Relaxed structures from a DFT study of these cases:
- a Si dangling bond (backed by two Si and one O) near the interface of HfO2/SiO2 on Si(001)
- a Si dangling bond (backed by two Si and one O) with P in place of the Si near the interface of HfO2/SiO2 on Si(001)

They can include metastable forms and reference structures, such as a clean host or a free molecule. Learned potentials proposed many of the starting structures, and made any amorphous part.

A periodic cell (H3Hf33O130PSi121), relaxed in HSE06:
288
Lattice="10.8885 0 0 0 10.8885 0 1.0762 -0.3654 37.9438" pbc="T T T"
O 2.853 2.715 0.166
O 8.316 8.105 0.22
Si 4.03 3.837 0.296
Si 9.461 9.255 0.27
Si 1.592 1.718 0.426
Si 2.002 7.044 0.375
Si 4.099 9.383 0.432
Si 7.197 6.965 0.502
Si 7.504 1.787 0.581
Si 9.17 3.562 0.626
Si 0.239 8.134 1.548
Si 2.822 0.043 1.627
Si 8.478 0.005 1.717
Si 5.668 2.767 1.665
Si 3.021 5.452 1.718
Si 5.627 8.184 1.749
Si 8.299 5.375 1.805
Si 0.096 2.749 1.859
Si 4.264 1.367 2.985
Si 9.779 6.782 2.999
Si 1.522 9.519 3.003
Si 1.553 4.148 3.07
Si 4.335 6.79 3.129
Si 7.028 9.561 3.05
Si 9.777 1.28 3.195
Si 6.918 4.093 3.164
Si 5.622 0.014 4.386
Si 2.918 2.729 4.376
Si 8.342 2.694 4.438
Si 0.204 5.476 4.442
Si 2.905 8.177 4.386
Si 8.397 8.153 4.367
Si 5.635 5.455 4.536
Si 0.248 10.823 4.495
Si 1.597 1.361 5.786
Si 6.973 1.352 5.78
Si 4.239 4.07 5.8
Si 9.722 4.077 5.776
Si 1.558 6.835 5.78
Si 7.05 6.824 5.802
Si 4.276 9.53 5.763
Si 9.725 9.484 5.793
Si 8.352 -0.017 7.107
Si 0.203 2.712 7.13
Si 5.624 2.718 7.132
Si 2.899 5.46 7.13
Si 5.653 8.177 7.134
Si 2.941 0.007 7.156
Si 8.379 5.436 7.162
Si 11.084 8.149 7.161
Si 9.705 1.34 8.472
Si 4.303 1.369 8.518
Si 1.55 4.103 8.484
Si 6.978 4.071 8.495
Si 4.283 6.797 8.486
Si 9.734 6.795 8.531
Si 1.559 9.521 8.496
Si 7.019 9.535 8.497
Si 11.044 -0.037 9.836
Si 8.329 2.688 9.834
Si 2.942 2.774 9.829
Si 2.943 8.171 9.846
Si 5.682 0.012 9.858
Si 5.624 5.432 9.864
Si 11.089 5.431 9.875
Si 8.357 8.164 9.87
Si 1.552 1.375 11.07
Si 9.666 4.066 11.167
Si 1.579 6.812 11.204
Si 6.974 6.807 11.21
Si 4.344 9.525 11.189
Si 7.013 1.345 11.275
Si 4.285 4.093 11.28
Si 9.695 9.51 11.273
Si 2.955 0.074 12.39
Si 11.038 2.653 12.417
Si 8.325 5.438 12.542
Si 5.658 2.713 12.642
Si 2.931 5.513 12.618
Si 11.107 8.141 12.584
Si 5.67 8.17 12.619
Si 8.316 -0.053 12.682
Si 1.43 4.086 13.721
Si 1.661 9.595 13.739
Si 4.251 1.315 13.915
Si 9.775 1.312 13.906
Si 9.765 6.71 13.915
Si 6.997 4.113 13.997
Si 4.247 6.914 14.044
Si 7.009 9.453 14.135
Si 2.585 2.546 15.042
Si 0.553 0.184 15.148
Si 8.733 2.985 15.134
P 10.993 5.242 15.163
Si 3.283 8.776 15.208
Si 5.098 10.397 15.213
Si 5.854 5.759 15.295
Si 8.274 7.803 15.438
O 1.546 1.404 15.576
O 9.852 4.118 15.599
O 7.07 6.749 15.738
O 3.04 3.34 16.382
O 8.21 2.234 16.487
H 5.377 -0.065 16.614
O 11.212 10.258 16.554
O 5.131 5.399 16.707
O 2.506 8.671 16.678
O 8.931 8.081 16.925
Si 1.299 9.378 17.524
Si 2.596 3.396 17.935
O 6.496 3.554 17.887
Si 7.889 2.738 17.989
O 10.063 5.934 17.989
O 1.086 4.004 18.077
Si 5.33 4.647 18.112
Si 9.81 7.518 18.179
O 11.238 8.269 18.213
O 2.671 1.912 18.543
O 9.245 3.501 18.479
O 3.844 4.204 18.611
Si 10.523 4.518 18.641
O 1.976 10.278 18.684
O 7.494 1.513 18.942
O 5.951 5.573 19.287
Si 2.071 0.781 19.508
O 9.032 7.767 19.612
O 0.568 1.286 19.881
O 6.672 10.1 19.965
Si 7.542 0.57 20.239
O 10.725 4.752 20.215
O 9.132 0.275 20.449
Si 6.383 5.203 20.804
O 2.938 0.621 20.855
Si 10.398 1.05 21.051
O 7.823 4.551 21.09
Si 9.204 8.005 21.21
Hf 6.002 8.819 21.286
O 5.277 4.182 21.439
O 6.374 6.678 21.498
O 7.071 1.236 21.624
O 10.361 8.963 21.61
O 3.253 5.788 21.67
Hf 9.717 4.485 21.822
O 10.04 2.433 21.893
O 4.159 8.256 21.882
O 7.856 8.575 22.024
O 9.318 6.593 22.06
O 1.564 7.733 22.148
O 2.849 3.179 22.174
Si 3.886 4.398 22.197
O 11.054 0.301 22.33
Si 3.023 7.217 22.371
O 5.427 10.279 22.571
Hf 3.134 1.066 22.769
O 11.278 4.829 23.15
Hf 0.704 9.26 23.125
Hf 7.579 6.657 23.318
O 2.601 9.988 23.276
Hf 6.582 0.875 23.515
O 4.89 1.958 23.568
O 1.587 1.847 23.721
O 6.472 5.034 23.828
Hf 10.44 1.569 23.946
O 3.841 4.628 23.851
O 8.856 4.89 23.943
O 8.408 2.009 23.998
O 3.353 7.238 24.044
O 5.884 7.631 24.045
Hf 4.45 9.22 24.122
Hf 1.844 3.856 24.178
Hf 10.425 6.058 24.727
O 11.464 7.853 24.658
O 10.643 10.638 24.732
O 8.727 7.461 24.78
O 6.223 10.182 24.889
Hf 7.501 3.632 25.016
Hf 5.045 5.944 24.992
O 3.714 0.355 25.069
O 11.005 3.086 25.259
O 6.575 1.703 25.521
O 1.375 5.509 25.456
Hf 4.538 2.211 25.704
O 2.715 3.03 25.892
O 5.586 4.031 25.933
Hf 2.159 7.34 26.009
O 3.711 8.798 26.022
O 6.698 6.292 26.333
O 3.755 6.049 26.509
O 8.613 9.787 26.518
O 9.786 6.018 26.604
Hf 6.832 -0.222 26.749
Hf 8.303 7.6 26.78
Hf 10.532 10.45 26.787
O 1.461 0.794 26.859
O 7.985 3.774 26.912
O 1.284 9.142 26.872
Hf 3.024 10.492 26.911
O 9.932 1.477 27.046
Hf 0.938 2.731 27.16
O 4.694 0.922 27.347
O 6.507 8.85 27.563
Hf 6.511 4.938 27.899
O 9.976 7.951 28.02
O 1.943 6.921 28.066
O 7.26 1.16 28.18
O 10.386 3.933 28.203
O 2.241 3.805 28.321
Hf 8.873 2.517 28.381
O 4.909 3.702 28.473
Hf 3.379 5.488 28.493
O 8.027 6.192 28.547
Hf 9.959 5.878 28.745
O 5.217 6.42 28.847
O 2.777 9.735 28.874
O 10.625 10.346 28.867
Hf 0.834 8.529 28.975
Hf 5.594 1.899 29.203
O 0.922 1.887 29.362
O 7.298 3.482 29.412
Hf 5.768 8.358 29.392
O 5.404 10.508 29.653
O 3.728 1.528 29.9
O 11.066 6.954 30.111
Hf 2.356 2.991 30.204
O 9.266 1.884 30.268
O 2.894 5.124 30.377
O 7.376 8.233 30.379
Hf 3.607 10.387 30.527
Hf 10.892 0.501 30.582
O 9.544 4.657 30.767
O 4.418 8.505 30.902
O 0.906 9.374 30.883
O 5.856 2.504 31.249
Hf 7.929 3.254 31.401
O 1.942 0.862 31.607
O 1.069 3.702 31.67
Si 7.717 8.422 31.944
Si 10.588 4.507 31.98
O 3.516 3.405 32.062
O 7.075 4.932 32.098
Hf 11.165 7.878 32.141
O 9.177 7.861 32.194
O 9.884 0.108 32.277
O 2.405 7.229 32.261
O 7.471 9.966 32.328
Si 4.83 2.608 32.516
Hf 2.523 5.203 32.46
O 7.824 1.721 32.637
O 11.248 5.828 32.617
O 3.21 9.854 32.703
O 6.517 7.602 32.764
Si 8.418 0.261 32.93
O 4.245 1.131 32.881
Si 2.738 0.486 32.997
O 4.738 5.969 32.953
Hf 4.062 7.97 32.964
O 9.789 3.603 33.097
Si 6.386 5.954 33.104
O 5.426 3.31 33.86
O 11.183 8.716 33.939
O 1.918 0.789 34.317
O 2.446 5.222 34.42
O 7.19 5.85 34.519
O 8.272 0.078 34.553
Si 9.993 3.442 34.754
O 3.423 7.635 34.821
O 11.515 2.886 35.107
O 3.488 2.522 35.349
O 8.802 2.508 35.273
O 9.63 4.909 35.311
O 9.263 7.459 35.26
Si 5.111 2.785 35.386
Si 2.452 6.471 35.442
Si 10.755 8.137 35.372
O 6.207 1.57 35.521
Si 1.956 1.948 35.46
Si 8.482 6.06 35.49
Si 7.819 1.246 35.568
O 11.835 6.994 35.735
O 5.432 3.78 36.638
O 10.798 9.21 36.621
O 1.868 1.248 36.918
O 2.873 5.901 36.906
O 7.855 5.999 36.985
O 8.149 0.79 37.071
H 10.722 3.615 37.237
H 5.823 9.59 37.167
O 4.088 7.89 37.906

A periodic cell (H3Hf33O130PSi121, charge +1, net moment 1 μB), relaxed in HSE06:
288
Lattice="10.8885 0 0 0 10.8885 0 1.0762 -0.3654 37.9438" pbc="T T T"
O 2.853 2.714 0.184
O 8.315 8.106 0.239
Si 4.03 3.837 0.293
Si 9.461 9.254 0.268
Si 1.589 1.718 0.423
Si 2.002 7.041 0.369
Si 4.1 9.384 0.431
Si 7.196 6.963 0.5
Si 7.506 1.788 0.574
Si 9.171 3.564 0.624
Si 0.239 8.132 1.545
Si 2.82 0.042 1.626
Si 8.479 0.006 1.714
Si 5.669 2.766 1.662
Si 3.021 5.451 1.716
Si 5.627 8.183 1.749
Si 8.297 5.373 1.806
Si 0.094 2.749 1.86
Si 4.265 1.366 2.982
Si 9.78 6.781 2.998
Si 1.521 9.516 3
Si 7.028 9.562 3.047
Si 1.554 4.149 3.069
Si 4.333 6.79 3.127
Si 9.775 1.279 3.195
Si 6.917 4.09 3.163
Si 5.622 0.012 4.384
Si 2.918 2.728 4.373
Si 8.339 2.691 4.437
Si 0.204 5.475 4.443
Si 2.904 8.175 4.384
Si 8.397 8.152 4.364
Si 5.633 5.453 4.534
Si 0.247 10.82 4.492
Si 6.971 1.349 5.78
Si 1.595 1.359 5.781
Si 4.239 4.068 5.799
Si 9.72 4.074 5.773
Si 1.56 6.835 5.782
Si 7.049 6.822 5.797
Si 4.275 9.528 5.761
Si 9.724 9.482 5.791
Si 8.351 -0.021 7.106
Si 5.622 2.715 7.132
Si 11.088 2.708 7.126
Si 2.899 5.457 7.131
Si 5.652 8.174 7.13
Si 2.939 0.006 7.152
Si 8.376 5.432 7.157
Si 11.082 8.148 7.16
Si 9.703 1.338 8.471
Si 4.299 1.367 8.517
Si 1.545 4.099 8.479
Si 6.978 4.068 8.495
Si 4.285 6.796 8.485
Si 9.731 6.79 8.524
Si 1.558 9.522 8.496
Si 7.015 9.531 8.495
Si 11.038 -0.039 9.837
Si 8.325 2.681 9.836
Si 2.934 2.773 9.825
Si 2.944 8.172 9.843
Si 5.678 0.008 9.855
Si 5.626 5.426 9.866
Si 11.085 5.427 9.871
Si 8.355 8.155 9.863
Si 1.556 1.369 11.075
Si 9.665 4.065 11.17
Si 1.576 6.808 11.194
Si 6.972 6.809 11.215
Si 4.344 9.521 11.189
Si 7.006 1.338 11.276
Si 4.279 4.088 11.275
Si 9.687 9.502 11.265
Si 2.955 0.065 12.394
Si 11.006 2.622 12.418
Si 5.643 2.704 12.637
Si 8.303 5.406 12.551
Si 2.945 5.535 12.61
Si 5.665 8.169 12.625
Si 11.124 8.151 12.573
Si 8.302 -0.074 12.675
Si 1.498 4.035 13.688
Si 1.662 9.597 13.751
Si 4.254 1.296 13.921
Si 9.759 1.274 13.91
Si 9.702 6.793 13.897
Si 6.956 4.105 14.012
Si 4.245 6.922 14.055
Si 6.991 9.456 14.147
P 10.86 5.135 14.942
Si 2.604 2.507 15.073
Si 8.655 2.908 15.119
Si 0.543 0.169 15.165
Si 3.275 8.774 15.226
Si 5.09 10.394 15.237
Si 5.832 5.761 15.319
O 9.812 4.083 15.52
Si 8.234 7.829 15.477
O 1.523 1.404 15.581
O 7.068 6.735 15.749
O 3.04 3.338 16.385
O 8.197 2.192 16.497
H 5.375 -0.062 16.634
O 11.207 10.248 16.564
O 5.094 5.426 16.721
O 2.495 8.661 16.685
O 8.927 8.095 16.933
Si 1.299 9.377 17.547
O 6.491 3.577 17.817
Si 2.591 3.394 17.946
O 10.096 5.937 17.909
Si 7.87 2.747 17.993
O 1.081 4.017 18.038
Si 5.323 4.654 18.119
Si 9.812 7.511 18.185
O 11.238 8.264 18.218
O 9.238 3.523 18.42
O 2.658 1.909 18.539
O 3.84 4.2 18.613
Si 10.519 4.53 18.624
O 1.984 10.283 18.686
O 7.455 1.557 18.968
O 5.961 5.562 19.285
Si 2.073 0.783 19.528
O 9.032 7.73 19.606
O 0.569 1.285 19.885
O 6.666 10.11 19.96
Si 7.532 0.578 20.248
O 10.706 4.773 20.188
O 9.129 0.293 20.41
Si 6.393 5.206 20.813
O 2.947 0.623 20.861
Si 10.387 1.055 21.05
O 7.833 4.548 21.073
Si 9.211 8.002 21.208
Hf 6.003 8.832 21.3
O 5.284 4.186 21.438
O 6.389 6.686 21.49
O 7.081 1.232 21.639
O 10.38 8.961 21.567
O 3.259 5.787 21.663
Hf 9.722 4.49 21.829
O 10.038 2.443 21.88
O 4.16 8.255 21.851
O 7.869 8.586 22.015
O 9.323 6.597 22.059
O 1.568 7.731 22.138
O 2.862 3.176 22.172
Si 3.893 4.4 22.2
O 11.021 0.296 22.331
Si 3.029 7.219 22.362
O 5.418 10.29 22.577
Hf 3.148 1.066 22.787
O 11.286 4.83 23.14
Hf 0.703 9.256 23.114
Hf 7.585 6.669 23.324
O 2.596 9.986 23.269
Hf 6.586 0.876 23.534
O 4.9 1.969 23.578
O 1.584 1.844 23.708
O 3.844 4.635 23.85
O 6.479 5.045 23.821
O 8.863 4.89 23.929
Hf 10.439 1.566 23.954
O 8.411 2.013 23.997
O 3.361 7.247 24.033
O 5.888 7.644 24.031
Hf 4.446 9.227 24.129
Hf 1.849 3.856 24.177
O 11.467 7.853 24.647
Hf 10.429 6.058 24.729
O 10.647 10.637 24.732
O 8.735 7.465 24.779
O 6.222 10.184 24.895
Hf 7.503 3.637 25.015
Hf 5.049 5.951 24.989
O 3.713 0.358 25.056
O 11.01 3.09 25.255
O 1.381 5.51 25.449
O 6.583 1.706 25.528
Hf 4.544 2.216 25.715
O 2.718 3.029 25.887
O 5.589 4.037 25.923
Hf 2.16 7.341 26.008
O 3.713 8.8 26.022
O 6.702 6.294 26.326
O 3.758 6.054 26.503
O 8.614 9.788 26.519
O 9.792 6.018 26.602
Hf 6.831 -0.226 26.761
Hf 8.307 7.603 26.784
Hf 10.532 10.451 26.788
O 1.462 0.796 26.856
O 7.989 3.777 26.909
O 1.284 9.142 26.868
Hf 3.022 10.493 26.912
O 9.933 1.479 27.041
Hf 0.939 2.732 27.162
O 4.697 0.915 27.343
O 6.514 8.842 27.565
Hf 6.514 4.94 27.897
O 9.979 7.951 28.02
O 1.944 6.92 28.061
O 7.264 1.16 28.184
O 10.389 3.934 28.203
O 2.247 3.803 28.318
Hf 8.875 2.518 28.382
O 4.914 3.694 28.458
Hf 3.38 5.488 28.489
O 8.03 6.194 28.543
Hf 9.961 5.878 28.747
O 5.22 6.415 28.843
O 2.777 9.736 28.87
O 10.628 10.347 28.866
Hf 0.836 8.53 28.974
Hf 5.598 1.899 29.205
O 0.924 1.888 29.359
O 7.3 3.486 29.411
Hf 5.772 8.353 29.394
O 5.405 10.503 29.648
O 3.732 1.527 29.9
O 11.07 6.955 30.112
Hf 2.358 2.99 30.203
O 9.269 1.886 30.268
O 2.898 5.124 30.373
O 7.379 8.229 30.382
Hf 3.609 10.385 30.524
Hf 10.895 0.502 30.582
O 9.546 4.66 30.767
O 4.419 8.503 30.901
O 0.911 9.375 30.881
O 5.86 2.505 31.249
Hf 7.932 3.256 31.401
O 1.945 0.865 31.607
O 1.072 3.705 31.668
Si 7.72 8.423 31.946
Si 10.591 4.51 31.978
O 3.519 3.407 32.06
O 7.078 4.932 32.101
Hf 11.167 7.88 32.139
O 9.179 7.863 32.2
O 9.887 0.109 32.277
O 2.408 7.231 32.262
O 7.472 9.967 32.327
Si 4.832 2.61 32.515
Hf 2.526 5.205 32.457
O 7.829 1.725 32.641
O 11.251 5.83 32.617
O 3.214 9.856 32.702
O 6.519 7.603 32.767
Si 8.42 0.262 32.928
O 4.247 1.135 32.886
Si 2.741 0.488 32.995
O 4.739 5.97 32.954
Hf 4.065 7.972 32.963
O 9.794 3.605 33.098
Si 6.387 5.955 33.104
O 5.427 3.312 33.861
O 11.188 8.714 33.942
O 1.921 0.79 34.317
O 2.445 5.221 34.42
O 7.19 5.851 34.522
O 8.275 0.078 34.552
Si 9.995 3.443 34.752
O 3.426 7.635 34.824
O 11.515 2.887 35.114
O 8.805 2.509 35.279
O 9.632 4.909 35.315
O 9.266 7.458 35.27
O 3.49 2.522 35.36
Si 5.113 2.785 35.383
Si 2.454 6.47 35.438
Si 10.759 8.135 35.371
O 6.21 1.572 35.527
Si 1.957 1.949 35.458
Si 8.485 6.059 35.487
Si 7.821 1.248 35.563
O 11.839 6.996 35.747
O 5.432 3.779 36.642
O 10.797 9.209 36.624
O 1.867 1.249 36.92
O 2.877 5.898 36.905
O 7.858 5.997 36.988
O 8.15 0.789 37.071
H 10.733 3.625 37.242
H 5.826 9.594 37.169
O 4.089 7.89 37.914

A periodic cell (H3Hf33O130PSi121, charge +2), relaxed in HSE06:
288
Lattice="10.8885 0 0 0 10.8885 0 1.0762 -0.3654 37.9438" pbc="T T T"
O 2.848 2.727 0.216
Si 9.463 9.258 0.239
Si 4.029 3.843 0.267
Si 2.008 7.039 0.335
O 8.32 8.112 0.27
Si 1.586 1.722 0.405
Si 4.109 9.39 0.405
Si 7.51 1.792 0.542
Si 7.201 6.962 0.478
Si 9.181 3.57 0.596
Si 0.247 8.134 1.548
Si 2.829 0.047 1.623
Si 8.479 0.013 1.714
Si 5.675 2.77 1.663
Si 3.02 5.455 1.722
Si 5.631 8.189 1.744
Si 8.308 5.37 1.802
Si 0.09 2.753 1.86
Si 4.269 1.371 2.968
Si 9.784 6.783 2.98
Si 1.527 9.523 2.987
Si 7.033 9.563 3.032
Si 1.555 4.148 3.053
Si 4.335 6.799 3.113
Si 9.773 1.285 3.188
Si 6.921 4.096 3.153
Si 5.628 0.019 4.386
Si 2.922 2.729 4.381
Si 8.342 2.7 4.449
Si 0.204 5.475 4.444
Si 2.906 8.184 4.392
Si 8.401 8.153 4.37
Si 5.633 5.457 4.534
Si 0.249 10.824 4.494
Si 1.596 1.361 5.778
Si 6.975 1.352 5.777
Si 4.243 4.073 5.793
Si 9.725 4.08 5.772
Si 1.561 6.833 5.771
Si 7.049 6.824 5.79
Si 4.281 9.537 5.755
Si 9.73 9.484 5.785
Si 8.356 -0.018 7.116
Si 0.205 2.713 7.139
Si 5.626 2.72 7.142
Si 2.901 5.46 7.139
Si 5.656 8.179 7.14
Si 2.942 0.009 7.163
Si 8.378 5.438 7.17
Si 11.086 8.148 7.167
Si 9.707 1.342 8.471
Si 4.302 1.371 8.518
Si 1.552 4.103 8.484
Si 6.98 4.073 8.495
Si 4.287 6.799 8.482
Si 9.733 6.798 8.527
Si 1.561 9.52 8.492
Si 7.02 9.532 8.496
Si 11.045 -0.04 9.845
Si 2.941 2.774 9.844
Si 5.683 0.013 9.868
Si 8.332 2.689 9.851
Si 5.626 5.433 9.877
Si 11.089 5.433 9.883
Si 2.945 8.172 9.857
Si 8.357 8.162 9.883
Si 1.552 1.369 11.071
Si 9.669 4.071 11.17
Si 1.579 6.813 11.203
Si 6.976 6.806 11.217
Si 4.35 9.52 11.19
Si 7.013 1.344 11.28
Si 4.286 4.094 11.286
Si 9.695 9.51 11.274
Si 2.957 0.072 12.409
Si 11.041 2.649 12.434
Si 8.328 5.434 12.569
Si 2.929 5.514 12.628
Si 11.104 8.136 12.595
Si 5.674 8.171 12.64
Si 8.313 -0.059 12.695
Si 5.659 2.713 12.657
Si 1.425 4.096 13.726
Si 1.663 9.584 13.736
Si 4.254 1.313 13.927
Si 9.774 1.305 13.903
Si 9.769 6.711 13.928
Si 6.994 4.108 14.007
Si 4.238 6.92 14.043
Si 7.008 9.455 14.15
Si 2.583 2.555 15.056
Si 0.552 0.174 15.167
Si 8.732 2.971 15.162
P 10.995 5.238 15.188
Si 3.28 8.78 15.234
Si 5.102 10.406 15.237
Si 5.844 5.759 15.32
O 1.541 1.402 15.548
Si 8.279 7.804 15.46
O 9.85 4.113 15.577
O 7.068 6.75 15.711
O 3.029 3.349 16.383
O 8.211 2.21 16.492
H 5.391 -0.054 16.633
O 11.216 10.243 16.552
O 5.107 5.418 16.713
O 2.499 8.664 16.681
O 8.932 8.079 16.928
Si 1.296 9.368 17.552
O 6.5 3.575 17.819
Si 7.876 2.738 18
Si 2.587 3.392 17.95
O 10.055 5.922 17.965
O 1.078 4.003 18.066
Si 5.328 4.647 18.12
Si 9.804 7.502 18.198
O 11.235 8.25 18.207
O 2.663 1.897 18.52
O 9.242 3.494 18.456
O 3.845 4.194 18.606
Si 10.516 4.515 18.651
O 1.976 10.276 18.685
O 7.444 1.531 18.946
O 5.959 5.565 19.28
Si 2.073 0.782 19.52
O 9.018 7.755 19.608
O 0.571 1.288 19.875
O 6.665 10.097 19.951
Si 7.531 0.565 20.236
O 10.718 4.761 20.212
O 9.131 0.291 20.396
O 2.949 0.621 20.85
Si 6.386 5.205 20.809
Si 10.386 1.053 21.039
O 7.824 4.544 21.069
Si 9.198 8.006 21.212
Hf 5.995 8.827 21.294
O 5.275 4.184 21.429
O 6.38 6.683 21.487
O 7.081 1.222 21.627
O 10.367 8.963 21.573
O 3.251 5.785 21.658
Hf 9.709 4.484 21.833
O 10.031 2.437 21.876
O 4.154 8.252 21.858
O 7.856 8.586 22.022
O 9.311 6.595 22.055
O 1.56 7.73 22.134
O 2.853 3.174 22.164
Si 3.885 4.396 22.192
O 11.027 0.296 22.318
Si 3.019 7.215 22.358
O 5.408 10.289 22.567
Hf 3.141 1.064 22.776
O 11.277 4.83 23.14
Hf 0.698 9.255 23.11
Hf 7.575 6.665 23.321
O 2.591 9.986 23.264
Hf 6.58 0.873 23.521
O 4.893 1.965 23.569
O 1.579 1.843 23.705
O 3.838 4.629 23.844
O 6.47 5.039 23.818
Hf 10.433 1.565 23.938
O 8.854 4.889 23.929
O 8.403 2.013 23.991
O 3.349 7.24 24.031
O 5.878 7.637 24.031
Hf 4.439 9.221 24.118
Hf 1.841 3.854 24.168
O 11.461 7.85 24.643
Hf 10.424 6.056 24.722
O 10.639 10.636 24.722
O 8.727 7.462 24.775
O 6.216 10.18 24.884
Hf 7.497 3.633 25.009
Hf 5.039 5.946 24.982
O 3.706 0.358 25.053
O 11 3.087 25.247
O 1.372 5.507 25.448
O 6.574 1.701 25.521
Hf 4.536 2.216 25.701
O 2.709 3.028 25.882
O 5.582 4.033 25.924
Hf 2.152 7.339 25.997
O 3.705 8.798 26.014
O 6.694 6.291 26.323
O 3.751 6.051 26.501
O 8.609 9.785 26.51
O 9.781 6.012 26.597
Hf 6.828 -0.228 26.745
Hf 8.297 7.6 26.774
Hf 10.526 10.45 26.774
O 1.454 0.795 26.853
O 7.98 3.771 26.907
O 1.276 9.14 26.861
Hf 3.017 10.494 26.898
O 9.926 1.477 27.035
Hf 0.929 2.732 27.144
O 4.684 0.921 27.341
O 6.509 8.839 27.557
Hf 6.503 4.937 27.889
O 9.972 7.945 28.014
O 1.929 6.914 28.056
O 7.254 1.153 28.177
O 10.38 3.928 28.201
O 2.235 3.799 28.314
Hf 8.865 2.513 28.37
O 4.901 3.694 28.462
Hf 3.37 5.486 28.478
O 8.021 6.186 28.542
Hf 9.953 5.875 28.729
O 5.208 6.414 28.84
O 2.768 9.726 28.859
O 10.618 10.342 28.859
Hf 0.829 8.527 28.959
Hf 5.586 1.893 29.187
O 0.915 1.882 29.364
O 7.287 3.475 29.406
Hf 5.768 8.349 29.381
O 5.39 10.49 29.639
O 3.726 1.518 29.905
O 11.055 6.955 30.111
Hf 2.352 2.983 30.191
O 9.253 1.876 30.265
O 2.886 5.125 30.37
O 7.375 8.229 30.377
Hf 3.595 10.374 30.508
Hf 10.885 0.497 30.569
O 9.535 4.644 30.773
O 4.414 8.493 30.898
O 0.913 9.371 30.872
O 5.857 2.487 31.246
Hf 7.922 3.243 31.383
O 1.94 0.857 31.61
O 1.07 3.699 31.666
Si 7.713 8.425 31.938
Si 10.587 4.501 31.974
O 3.517 3.405 32.055
O 7.076 4.921 32.101
Hf 11.158 7.87 32.107
O 9.171 7.867 32.209
O 9.883 0.1 32.275
O 2.4 7.227 32.26
O 7.46 9.967 32.328
Hf 2.518 5.201 32.435
Si 4.827 2.604 32.502
O 11.243 5.824 32.614
O 7.829 1.728 32.658
O 3.219 9.852 32.705
O 6.514 7.599 32.762
Si 8.417 0.259 32.917
O 4.24 1.142 32.913
Hf 4.064 7.968 32.939
Si 2.739 0.481 32.989
O 4.736 5.964 32.953
O 9.803 3.595 33.107
Si 6.382 5.952 33.09
O 5.423 3.312 33.853
O 11.2 8.701 33.931
O 1.921 0.784 34.32
O 2.434 5.211 34.414
O 7.188 5.85 34.517
O 8.277 0.07 34.55
Si 9.998 3.439 34.747
O 3.43 7.633 34.824
O 11.516 2.885 35.132
O 8.816 2.505 35.303
O 9.632 4.901 35.327
O 9.272 7.454 35.281
Si 10.769 8.124 35.349
Si 1.957 1.947 35.444
O 3.491 2.519 35.383
Si 5.111 2.781 35.361
Si 2.456 6.468 35.411
Si 7.822 1.245 35.544
O 6.211 1.576 35.534
Si 8.486 6.054 35.466
O 11.849 6.999 35.77
O 5.429 3.779 36.632
O 10.794 9.209 36.611
O 1.866 1.248 36.919
O 2.888 5.89 36.891
O 7.859 5.999 36.979
O 8.137 0.777 37.065
H 5.828 9.597 37.14
H 10.766 3.652 37.233
O 4.096 7.892 37.921
